Relaxed crystal structures

ScHfPt6 (Fm-3m), relaxed in r2SCAN:
{"group": "Fm-3m", "cell": {"a": 7.978}, "sites": [["Hf", "4a", 0, 0, 0], ["Sc", "4b", 0.5, 0.5, 0.5], ["Pt", "24d", 0, 0.25, 0.25]]}

LuYPt6 (Fm-3m), relaxed in r2SCAN:
{"group": "Fm-3m", "cell": {"a": 8.152}, "sites": [["Lu", "4a", 0, 0, 0], ["Y", "4b", 0.5, 0.5, 0.5], ["Pt", "24d", 0, 0.25, 0.25]]}

LiScAu6 (Fm-3m), relaxed in r2SCAN:
{"group": "Fm-3m", "cell": {"a": 8.218}, "sites": [["Li", "4a", 0, 0, 0], ["Sc", "4b", 0.5, 0.5, 0.5], ["Au", "24d", 0, 0.25, 0.25]]}

MgPt6Al (Fm-3m), relaxed in r2SCAN:
{"group": "Fm-3m", "cell": {"a": 7.811}, "sites": [["Al", "4a", 0, 0, 0], ["Mg", "4b", 0.5, 0.5, 0.5], ["Pt", "24d", 0, 0.25, 0.25]]}

LiMgPt6 (Fm-3m), relaxed in r2SCAN:
{"group": "Fm-3m", "cell": {"a": 7.786}, "sites": [["Li", "4a", 0, 0, 0], ["Mg", "4b", 0.5, 0.5, 0.5], ["Pt", "24d", 0, 0.25, 0.25]]}

Pt6GaAl (Fm-3m), relaxed in r2SCAN:
{"group": "Fm-3m", "cell": {"a": 7.798}, "sites": [["Al", "4a", 0, 0, 0], ["Ga", "4b", 0.5, 0.5, 0.5], ["Pt", "24d", 0, 0.25, 0.25]]}
